Relaxed structures: C2/m CuAl(001) on Pmn21 Ag3PS4(010)

4 cells of CuAl(001) on 2 of Ag3PS4(010), with [110] along [001]; the film is strained by +4.9% and −3.6% in the plane and −0.3% along its normal. The learned potential PET-MAD placed the film on the substrate, for up to three pairs of terminations. DFT then relaxed up to 6 Å on each side of the interface, with the rest of the substrate held and the rest of the film rigid, and the same atoms of each slab alone.

The interface (48 Ag, 60 Al, 60 Cu, 16 P and 64 S atoms), relaxed in r2SCAN+rVV10:
248
Lattice="6.4887 0 0 0 15.1142 0 0 0 56" pbc="T T F"
S 6.057 2.116 6.86
S 6.057 5.45 6.867
S 6.057 9.674 6.86
S 6.057 13.007 6.867
Ag 3.854 1.743 7.839
Ag 3.85 5.804 7.85
Ag 3.854 9.3 7.839
Ag 3.85 13.361 7.85
P 0.174 3.782 7.903
S 2.227 3.775 7.903
P 0.174 11.339 7.903
S 2.227 11.332 7.903
Ag 6.319 0.006 8.322
Ag 6.319 7.563 8.322
S 2.489 0 8.912
S 2.489 7.557 8.912
S 5.776 3.778 9.797
S 5.776 11.335 9.797
Ag 3.12 3.776 10.298
Ag 3.12 11.333 10.298
S 5.467 7.554 10.736
S 5.467 15.111 10.736
P 3.419 0 10.758
P 3.419 7.557 10.758
Ag 0.328 2.185 11.409
Ag 0.328 5.371 11.41
Ag 0.328 9.742 11.409
Ag 0.328 12.928 11.41
S 2.776 1.675 11.767
S 2.776 5.882 11.767
S 2.776 9.232 11.767
S 2.776 13.439 11.767
S 6.021 2.103 13.895
S 6.021 5.454 13.895
S 6.021 9.661 13.895
S 6.021 13.011 13.895
Ag 3.581 1.687 14.213
Ag 3.581 5.87 14.213
Ag 3.581 9.244 14.213
Ag 3.581 13.428 14.213
P 0.167 3.778 14.92
S 2.207 3.778 14.937
P 0.167 11.336 14.92
S 2.207 11.336 14.937
Ag 6.468 0 15.255
Ag 6.468 7.557 15.255
S 2.545 0 15.735
S 2.545 7.557 15.735
S 5.789 3.778 16.782
S 5.789 11.336 16.782
Ag 3.223 3.778 17.261
Ag 3.223 11.336 17.261
P 3.411 0 17.597
S 5.451 0 17.579
P 3.411 7.557 17.597
S 5.451 7.557 17.579
Ag 0.337 2.092 18.303
Ag 0.337 5.465 18.303
Ag 0.337 9.649 18.303
Ag 0.337 13.022 18.303
S 2.776 1.675 18.622
S 2.776 5.882 18.622
S 2.776 9.232 18.622
S 2.776 13.439 18.622
S 6.021 2.103 20.75
S 6.021 5.454 20.75
S 6.021 9.661 20.75
S 6.021 13.011 20.75
Ag 3.581 1.687 21.068
Ag 3.581 5.87 21.068
Ag 3.581 9.244 21.068
Ag 3.581 13.428 21.068
P 0.167 3.778 21.774
S 2.207 3.778 21.792
P 0.167 11.336 21.774
S 2.207 11.336 21.792
Ag 6.468 0 22.11
Ag 6.468 7.557 22.11
S 2.545 0 22.59
S 2.545 7.557 22.59
S 5.789 3.778 23.636
S 5.789 11.336 23.636
Ag 3.223 3.778 24.116
Ag 3.223 11.336 24.116
S 5.451 0 24.434
S 5.451 7.557 24.434
P 3.411 0 24.452
P 3.411 7.557 24.452
Ag 0.337 2.092 25.158
Ag 0.337 5.465 25.158
Ag 0.337 9.649 25.158
Ag 0.337 13.022 25.158
S 2.776 1.675 25.476
S 2.776 5.882 25.476
S 2.776 9.232 25.476
S 2.776 13.439 25.476
S 6.021 2.103 27.605
S 6.021 5.454 27.605
S 6.021 9.661 27.605
S 6.021 13.011 27.605
Ag 3.556 5.19 27.793
Ag 3.529 2.006 27.902
Ag 3.602 9.289 27.893
Ag 3.628 13.326 27.875
S 2.216 11.311 28.497
P 0.069 3.779 28.712
P 0.177 11.335 28.656
Ag 0.14 7.549 28.972
S 2.094 3.702 29.121
S 2.716 7.311 29.099
S 2.431 15.076 29.122
Ag 6.336 15.096 29.054
S 5.593 3.872 30.505
S 6.005 11.539 30.581
Ag 3.591 11.055 30.667
P 3.34 7.575 31.008
P 3.059 14.885 31.035
S 5.051 0.14 31.235
S 5.349 8.036 31.244
Ag 1.338 3.66 31.718
S 2.222 9.156 31.738
S 2.398 13.023 31.882
S 1.926 1.193 32.048
S 2.859 5.858 32.103
Ag 0.129 6.141 32.429
Ag 6.229 10.732 33.162
Ag 3.586 2.957 33.407
Ag 5.235 14.272 33.507
Cu 5.252 8.144 33.664
Cu 3.688 11.923 33.67
Cu 4.314 5.623 33.851
Cu 2.797 9.417 33.868
Cu 1.233 13.098 33.874
Cu 6.012 1.778 34.001
Cu 1.992 0.436 34.127
Cu 0.281 4.155 34.058
Al 0.785 8.783 35.1
Al 2.396 4.969 35.179
Al 6.223 6.295 35.155
Al 4.651 9.982 35.221
Al 5.768 12.442 35.221
Al 4.125 1.109 35.315
Al 3.093 13.703 35.319
Al 1.38 2.442 35.352
Al 3.493 7.493 35.464
Al 1.922 11.199 35.456
Al 4.966 3.757 35.573
Al 0.226 14.987 35.64
Cu 0.659 4.391 36.833
Cu 1.483 6.799 36.77
Cu 2.343 0.577 36.885
Cu 3.094 2.985 36.922
Cu 5.61 8.16 36.874
Cu 6.376 10.558 36.851
Cu 4.01 11.907 36.893
Cu 4.75 14.297 36.955
Al 2.934 5.119 38.124
Al 5.73 6.061 38.145
Cu 3.534 7.464 38.111
Al 1.343 8.877 38.11
Cu 1.938 11.226 38.127
Al 4.612 1.336 38.157
Al 0.87 2.275 38.193
Cu 5.147 3.703 38.169
Al 4.121 9.805 38.169
Al 6.261 12.656 38.157
Al 2.505 13.586 38.187
Cu 0.315 15.015 38.18
Cu 3.091 2.999 39.438
Cu 1.469 6.778 39.438
Cu 6.336 10.556 39.438
Cu 4.713 14.335 39.438
Cu 2.331 0.586 39.504
Cu 0.709 4.365 39.504
Cu 5.576 8.143 39.504
Cu 3.954 11.922 39.504
Al 5.208 3.728 40.745
Al 3.586 7.507 40.745
Al 1.964 11.285 40.745
Al 0.342 15.064 40.745
Al 4.118 1.186 40.959
Al 2.496 4.965 40.959
Al 0.874 8.743 40.959
Al 5.741 12.522 40.959
Al 1.413 2.42 41.171
Al 6.279 6.198 41.171
Al 4.657 9.977 41.171
Al 3.035 13.755 41.171
Cu 5.91 1.784 42.411
Cu 4.288 5.563 42.411
Cu 2.666 9.341 42.411
Cu 1.043 13.12 42.411
Cu 3.529 3.151 42.477
Cu 1.906 6.929 42.477
Cu 0.284 10.708 42.477
Cu 5.151 14.486 42.477
Al 0.885 0.097 43.728
Al 5.752 3.876 43.728
Al 4.13 7.654 43.728
Al 2.508 11.433 43.728
Al 3.639 1.037 43.783
Cu 1.454 2.455 43.756
Al 2.017 4.816 43.783
Cu 6.321 6.234 43.756
Al 0.395 8.594 43.783
Cu 4.699 10.012 43.756
Al 5.261 12.373 43.783
Cu 3.076 13.791 43.756
Cu 5.869 1.764 45.036
Cu 4.247 5.542 45.036
Cu 2.625 9.321 45.036
Cu 1.003 13.099 45.036
Cu 3.49 3.153 45.068
Cu 1.868 6.932 45.068
Cu 0.246 10.71 45.068
Cu 5.113 14.489 45.068
Al 1.478 2.517 46.28
Al 6.345 6.295 46.28
Al 4.723 10.074 46.28
Al 3.1 13.853 46.28
Al 5.294 3.753 46.521
Al 3.672 7.531 46.521
Al 2.05 11.31 46.521
Al 0.428 15.089 46.521
Al 4.181 1.22 46.756
Al 2.559 4.999 46.756
Al 0.937 8.777 46.756
Al 5.804 12.556 46.756
Cu 2.171 0.571 48.058
Cu 6.352 1.977 48.093
Cu 0.549 4.35 48.058
Cu 4.73 5.756 48.093
Cu 5.416 8.128 48.058
Cu 3.108 9.534 48.093
Cu 3.793 11.907 48.058
Cu 1.486 13.313 48.093
Al 2.151 2.726 49.101
Al 0.528 6.504 49.101
Al 5.395 10.283 49.101
Al 3.773 14.061 49.101
Cu 4.261 1.301 49.243
Cu 2.639 5.079 49.243
Cu 1.016 8.858 49.243
Cu 5.883 12.636 49.243
Al 4.783 3.645 49.265
Al 3.161 7.423 49.265
Al 1.539 11.202 49.265
Al 6.405 14.981 49.265

The strained slab of C2/m CuAl(001) alone (60 Al and 60 Cu atoms), relaxed in r2SCAN+rVV10:
120
Lattice="6.4887 0 0 0 15.1142 0 0 0 28.8" pbc="T T F"
Cu 1.925 0.236 6.789
Cu 6.077 1.636 6.838
Cu 0.303 4.015 6.789
Cu 4.455 5.414 6.838
Cu 5.17 7.794 6.789
Cu 2.832 9.193 6.838
Cu 3.548 11.572 6.789
Cu 1.21 12.971 6.838
Al 4.034 0.999 7.892
Al 1.544 2.272 7.941
Al 2.412 4.778 7.892
Al 6.41 6.051 7.941
Al 0.79 8.556 7.892
Al 4.788 9.829 7.941
Al 5.657 12.335 7.892
Al 3.166 13.608 7.941
Al 5.007 3.482 8.28
Al 3.385 7.261 8.28
Al 1.763 11.039 8.28
Al 0.141 14.818 8.28
Cu 2.335 0.386 9.626
Cu 3.097 2.803 9.639
Cu 0.712 4.164 9.626
Cu 1.475 6.581 9.639
Cu 5.579 7.943 9.626
Cu 6.342 10.36 9.639
Cu 3.957 11.721 9.626
Cu 4.719 14.138 9.639
Al 4.589 1.139 10.863
Al 0.858 2.064 10.891
Cu 5.158 3.49 10.901
Al 2.967 4.918 10.863
Al 5.725 5.843 10.891
Cu 3.536 7.268 10.901
Al 1.345 8.696 10.863
Al 4.103 9.621 10.891
Cu 1.914 11.047 10.901
Al 6.211 12.475 10.863
Al 2.48 13.4 10.891
Cu 0.292 14.825 10.901
Cu 2.319 0.395 12.239
Cu 3.079 2.808 12.172
Cu 0.697 4.173 12.239
Cu 1.457 6.587 12.172
Cu 5.564 7.952 12.239
Cu 6.324 10.365 12.172
Cu 3.942 11.731 12.239
Cu 4.701 14.144 12.172
Al 5.196 3.537 13.479
Al 3.574 7.316 13.479
Al 1.952 11.094 13.479
Al 0.33 14.873 13.479
Al 4.106 0.995 13.694
Al 2.484 4.774 13.694
Al 0.862 8.552 13.694
Al 5.729 12.331 13.694
Al 1.401 2.228 13.906
Al 6.267 6.007 13.906
Al 4.645 9.786 13.906
Al 3.023 13.564 13.906
Cu 5.898 1.593 15.146
Cu 4.276 5.371 15.146
Cu 2.654 9.15 15.146
Cu 1.032 12.928 15.146
Cu 3.516 2.96 15.212
Cu 1.894 6.738 15.212
Cu 0.272 10.517 15.212
Cu 5.139 14.295 15.212
Al 3.627 0.846 16.518
Cu 1.442 2.264 16.49
Al 5.74 3.684 16.462
Al 2.005 4.624 16.518
Cu 6.309 6.043 16.49
Al 4.118 7.463 16.462
Al 0.383 8.403 16.518
Cu 4.686 9.821 16.49
Al 2.496 11.242 16.462
Al 5.249 12.182 16.518
Cu 3.064 13.6 16.49
Al 0.873 15.02 16.462
Cu 5.857 1.572 17.771
Cu 3.478 2.962 17.803
Cu 4.235 5.351 17.771
Cu 1.856 6.741 17.803
Cu 2.613 9.13 17.771
Cu 0.234 10.519 17.803
Cu 0.991 12.908 17.771
Cu 5.101 14.298 17.803
Al 1.466 2.326 19.015
Al 6.333 6.104 19.015
Al 4.711 9.883 19.015
Al 3.088 13.661 19.015
Al 5.282 3.562 19.255
Al 3.66 7.34 19.255
Al 2.038 11.119 19.255
Al 0.416 14.897 19.255
Al 4.169 1.029 19.491
Al 2.547 4.807 19.491
Al 0.925 8.586 19.491
Al 5.792 12.364 19.491
Cu 2.159 0.38 20.792
Cu 6.34 1.786 20.828
Cu 0.537 4.159 20.792
Cu 4.718 5.564 20.828
Cu 5.404 7.937 20.792
Cu 3.096 9.343 20.828
Cu 3.781 11.716 20.792
Cu 1.474 13.122 20.828
Al 2.139 2.534 21.835
Al 0.516 6.313 21.835
Al 5.383 10.091 21.835
Al 3.761 13.87 21.835
Cu 4.249 1.11 21.977
Al 4.771 3.454 21.999
Cu 2.627 4.888 21.977
Al 3.149 7.232 21.999
Cu 1.004 8.667 21.977
Al 1.527 11.011 21.999
Cu 5.871 12.445 21.977
Al 6.393 14.789 21.999

The interface (48 Ag, 60 Al, 60 Cu, 16 P and 64 S atoms), relaxed in r2SCAN+rVV10:
248
Lattice="6.4887 0 0 0 15.1142 0 0 0 56" pbc="T T F"
S 6.057 2.116 6.936
S 6.057 5.45 6.944
S 6.057 9.674 6.936
S 6.057 13.007 6.944
Ag 3.854 1.743 7.915
Ag 3.85 5.804 7.926
Ag 3.854 9.3 7.915
Ag 3.85 13.361 7.926
P 0.174 3.782 7.979
S 2.227 3.775 7.979
P 0.174 11.339 7.979
S 2.227 11.332 7.979
Ag 6.319 0.006 8.398
Ag 6.319 7.563 8.398
S 2.489 0 8.988
S 2.489 7.557 8.988
S 5.776 3.778 9.873
S 5.776 11.335 9.873
Ag 3.12 3.776 10.374
Ag 3.12 11.333 10.374
P 3.419 0 10.834
P 3.419 7.557 10.834
S 5.467 7.554 10.812
S 5.467 15.111 10.812
Ag 0.328 2.185 11.485
Ag 0.328 5.371 11.486
Ag 0.328 9.742 11.485
Ag 0.328 12.928 11.486
S 2.776 1.675 11.843
S 2.776 5.882 11.843
S 2.776 9.232 11.843
S 2.776 13.439 11.843
S 6.021 2.103 13.972
S 6.021 5.454 13.972
S 6.021 9.661 13.972
S 6.021 13.011 13.972
Ag 3.581 1.687 14.29
Ag 3.581 5.87 14.29
Ag 3.581 9.244 14.29
Ag 3.581 13.428 14.29
P 0.167 3.778 14.996
S 2.207 3.778 15.014
P 0.167 11.336 14.996
S 2.207 11.336 15.014
Ag 6.468 0 15.332
Ag 6.468 7.557 15.332
S 2.545 0 15.811
S 2.545 7.557 15.811
S 5.789 3.778 16.858
S 5.789 11.336 16.858
Ag 3.223 3.778 17.337
Ag 3.223 11.336 17.337
P 3.411 0 17.673
S 5.451 0 17.656
P 3.411 7.557 17.673
S 5.451 7.557 17.656
Ag 0.337 2.092 18.38
Ag 0.337 5.465 18.38
Ag 0.337 9.649 18.38
Ag 0.337 13.022 18.38
S 2.776 1.675 18.698
S 2.776 5.882 18.698
S 2.776 9.232 18.698
S 2.776 13.439 18.698
S 6.021 2.103 20.826
S 6.021 5.454 20.826
S 6.021 9.661 20.826
S 6.021 13.011 20.826
Ag 3.581 1.687 21.144
Ag 3.581 5.87 21.144
Ag 3.581 9.244 21.144
Ag 3.581 13.428 21.144
P 0.167 3.778 21.851
S 2.207 3.778 21.868
P 0.167 11.336 21.851
S 2.207 11.336 21.868
Ag 6.468 0 22.186
Ag 6.468 7.557 22.186
S 2.545 0 22.666
S 2.545 7.557 22.666
S 5.789 3.778 23.713
S 5.789 11.336 23.713
Ag 3.223 3.778 24.192
Ag 3.223 11.336 24.192
P 3.411 0 24.528
S 5.451 0 24.51
P 3.411 7.557 24.528
S 5.451 7.557 24.51
Ag 0.337 2.092 25.234
Ag 0.337 5.465 25.234
Ag 0.337 9.649 25.234
Ag 0.337 13.022 25.234
S 2.776 1.675 25.552
S 2.776 5.882 25.552
S 2.776 9.232 25.552
S 2.776 13.439 25.552
S 6.021 2.103 27.681
S 6.021 5.454 27.681
S 6.021 9.661 27.681
S 6.021 13.011 27.681
Ag 3.488 5.169 27.907
Ag 3.487 2.167 28.007
Ag 3.589 9.229 27.975
Ag 3.615 13.396 27.997
S 2.237 11.298 28.517
P 0.194 11.333 28.683
P 0.039 3.781 28.796
Ag 0.298 7.554 28.955
S 2.301 0.088 29.073
Ag 6.16 15.112 29.176
S 2.006 3.767 29.4
S 2.878 7.312 29.369
S 5.325 4.023 30.434
S 6.034 11.38 30.617
Ag 3.601 11.508 30.689
P 2.757 14.92 31.024
P 3.664 7.715 31.194
S 4.82 15.047 31.319
S 5.717 7.807 31.368
S 1.988 13.143 31.742
S 2.652 9.407 32.006
S 1.631 1.15 32.196
Ag 5.004 2.369 32.277
Ag 0.117 5.282 32.303
Ag 2.418 3.563 32.424
S 3.065 6.131 32.564
Ag 6.265 10.034 32.919
Ag 5.204 13.059 32.977
Cu 5.32 7.125 33.734
Cu 3.583 10.759 33.744
Cu 4.506 4.684 33.845
Cu 1.934 14.593 33.833
Cu 6.214 0.778 33.935
Cu 1.303 12.206 33.851
Cu 0.248 3.213 34.01
Cu 2.925 8.358 34.016
Al 4.554 2.474 34.984
Al 0.235 5.392 35.046
Cu 2.401 3.916 35.123
Al 1.416 10.112 35.147
Cu 5.663 11.486 35.067
Al 3.438 12.863 35.09
Cu 4.056 0.091 35.187
Al 1.9 1.584 35.173
Cu 0.786 7.752 35.232
Al 5.109 9.126 35.176
Al 2.897 6.248 35.275
Al 6.271 13.839 35.261
Cu 5.188 6.994 36.347
Cu 4.482 4.574 36.404
Cu 3.621 10.786 36.413
Cu 1.992 14.566 36.397
Cu 6.07 0.863 36.451
Cu 0.364 3.266 36.494
Cu 2.837 8.396 36.466
Cu 1.206 12.163 36.477
Al 4.11 0.17 37.721
Al 2.504 3.932 37.697
Al 0.842 7.754 37.734
Al 5.709 11.507 37.665
Al 1.379 1.41 37.93
Al 6.239 5.232 37.895
Al 4.631 8.964 37.927
Al 3.019 12.771 37.898
Al 5.125 2.68 38.116
Al 3.551 6.428 38.139
Al 1.892 10.25 38.117
Al 0.296 13.989 38.13
Cu 3.168 2.025 39.366
Cu 0.786 3.391 39.432
Cu 1.545 5.803 39.366
Cu 5.653 7.17 39.432
Cu 6.412 9.582 39.366
Cu 4.03 10.948 39.432
Cu 4.79 13.36 39.366
Cu 2.408 14.727 39.432
Al 4.632 0.338 40.682
Al 0.897 1.278 40.738
Cu 5.2 2.696 40.71
Al 3.01 4.116 40.682
Al 5.763 5.056 40.738
Cu 3.578 6.474 40.71
Al 1.387 7.895 40.682
Al 4.141 8.835 40.738
Cu 1.956 10.253 40.71
Al 6.254 11.673 40.682
Al 2.519 12.613 40.738
Cu 0.334 14.031 40.71
Cu 3.124 2.004 41.987
Cu 1.502 5.783 41.987
Cu 6.368 9.561 41.987
Cu 4.746 13.34 41.987
Cu 0.742 3.369 42.053
Cu 5.608 7.148 42.053
Cu 3.986 10.926 42.053
Cu 2.364 14.705 42.053
Al 5.241 2.733 43.294
Al 3.619 6.512 43.294
Al 1.997 10.29 43.294
Al 0.375 14.069 43.294
Al 4.151 0.191 43.508
Al 2.529 3.97 43.508
Al 0.907 7.748 43.508
Al 5.773 11.527 43.508
Al 1.445 1.424 43.721
Al 6.312 5.203 43.721
Al 4.69 8.981 43.721
Al 3.067 12.76 43.721
Cu 5.937 0.798 44.959
Cu 3.557 2.18 44.978
Cu 4.315 4.576 44.959
Cu 1.935 5.959 44.978
Cu 2.693 8.355 44.959
Cu 0.313 9.737 44.978
Cu 1.071 12.134 44.959
Cu 5.18 13.516 44.978
Cu 1.496 1.496 46.246
Cu 6.362 5.275 46.246
Cu 4.74 9.053 46.246
Cu 3.118 12.832 46.246
Al 3.679 0.082 46.311
Al 5.792 2.906 46.271
Al 2.057 3.86 46.311
Al 4.17 6.684 46.271
Al 0.435 7.639 46.311
Al 2.548 10.463 46.271
Al 5.301 11.417 46.311
Al 0.926 14.241 46.271
Cu 5.928 0.784 47.581
Cu 3.532 2.201 47.619
Cu 4.306 4.563 47.581
Cu 1.91 5.98 47.619
Cu 2.684 8.341 47.581
Cu 0.288 9.758 47.619
Cu 1.062 12.12 47.581
Cu 5.154 13.537 47.619
Al 1.478 1.493 48.828
Al 6.345 5.271 48.828
Al 4.723 9.05 48.828
Al 3.101 12.828 48.828
Al 5.419 2.757 49.148
Al 3.797 6.536 49.148
Al 2.175 10.314 49.148
Al 0.553 14.093 49.148
Al 4.052 0.232 49.161
Al 2.43 4.01 49.161
Al 0.808 7.789 49.161
Al 5.674 11.567 49.161

The strained slab of C2/m CuAl(001) alone (60 Al and 60 Cu atoms), relaxed in r2SCAN+rVV10:
120
Lattice="6.4887 0 0 0 15.1142 0 0 0 28.8" pbc="T T F"
Cu 6.269 0.849 6.792
Cu 0.26 3.192 6.778
Cu 4.647 4.628 6.792
Cu 5.127 6.971 6.778
Cu 3.025 8.406 6.792
Cu 3.504 10.75 6.778
Cu 1.403 12.185 6.792
Cu 1.882 14.528 6.778
Al 1.921 1.585 7.816
Al 0.299 5.364 7.815
Al 5.165 9.142 7.816
Al 3.543 12.921 7.816
Al 4.635 2.479 7.871
Al 3.013 6.258 7.871
Al 1.391 10.036 7.871
Al 6.257 13.815 7.871
Cu 4.079 0.137 7.983
Cu 2.457 3.916 7.983
Cu 0.835 7.694 7.983
Cu 5.701 11.473 7.983
Cu 6.117 0.823 9.3
Cu 0.407 3.259 9.292
Cu 4.495 4.601 9.3
Cu 5.273 7.037 9.292
Cu 2.873 8.38 9.3
Cu 3.651 10.816 9.292
Cu 1.251 12.158 9.3
Cu 2.029 14.595 9.292
Al 4.148 0.192 10.544
Al 2.526 3.971 10.544
Al 0.904 7.749 10.544
Al 5.77 11.528 10.544
Al 1.444 1.451 10.702
Al 6.311 5.229 10.702
Al 4.689 9.008 10.702
Al 3.066 12.786 10.702
Al 5.167 2.685 10.925
Al 3.545 6.464 10.925
Al 1.923 10.242 10.925
Al 0.301 14.021 10.925
Cu 3.205 2.041 12.185
Cu 1.583 5.819 12.185
Cu 6.45 9.598 12.185
Cu 4.828 13.377 12.185
Cu 0.824 3.408 12.252
Cu 5.691 7.186 12.252
Cu 4.068 10.965 12.252
Cu 2.446 14.743 12.252
Al 4.67 0.354 13.502
Cu 5.238 2.712 13.53
Al 3.047 4.132 13.502
Cu 3.616 6.491 13.53
Al 1.425 7.911 13.502
Cu 1.994 10.269 13.53
Al 6.292 11.689 13.502
Cu 0.372 14.048 13.53
Al 0.935 1.294 13.558
Al 5.801 5.072 13.558
Al 4.179 8.851 13.558
Al 2.557 12.63 13.558
Cu 3.162 2.02 14.806
Cu 1.54 5.799 14.806
Cu 6.406 9.577 14.806
Cu 4.784 13.356 14.806
Cu 0.78 3.386 14.873
Cu 5.646 7.164 14.873
Cu 4.024 10.943 14.873
Cu 2.402 14.721 14.873
Al 5.279 2.749 16.114
Al 3.657 6.528 16.114
Al 2.035 10.306 16.114
Al 0.412 14.085 16.114
Al 4.189 0.207 16.328
Al 2.567 3.986 16.328
Al 0.945 7.764 16.328
Al 5.811 11.543 16.328
Al 1.483 1.441 16.54
Al 6.35 5.219 16.54
Al 4.727 8.998 16.54
Al 3.105 12.776 16.54
Cu 5.975 0.814 17.779
Cu 3.595 2.197 17.798
Cu 4.353 4.593 17.779
Cu 1.973 5.975 17.798
Cu 2.731 8.371 17.779
Cu 0.351 9.754 17.798
Cu 1.109 12.15 17.779
Cu 5.218 13.532 17.798
Al 3.717 0.098 19.131
Cu 1.534 1.512 19.065
Al 5.83 2.922 19.09
Al 2.095 3.877 19.131
Cu 6.4 5.291 19.065
Al 4.208 6.701 19.09
Al 0.473 7.655 19.131
Cu 4.778 9.07 19.065
Al 2.586 10.479 19.09
Al 5.339 11.434 19.131
Cu 3.156 12.848 19.065
Al 0.964 14.258 19.09
Cu 5.966 0.801 20.401
Cu 3.57 2.217 20.439
Cu 4.344 4.579 20.401
Cu 1.948 5.996 20.439
Cu 2.722 8.358 20.401
Cu 0.326 9.774 20.439
Cu 1.1 12.136 20.401
Cu 5.192 13.553 20.439
Al 1.516 1.509 21.648
Al 6.383 5.288 21.648
Al 4.761 9.066 21.648
Al 3.139 12.845 21.648
Al 4.09 0.248 21.981
Al 5.457 2.773 21.967
Al 2.468 4.027 21.981
Al 3.835 6.552 21.967
Al 0.846 7.805 21.981
Al 2.213 10.33 21.967
Al 5.712 11.584 21.981
Al 0.591 14.109 21.967
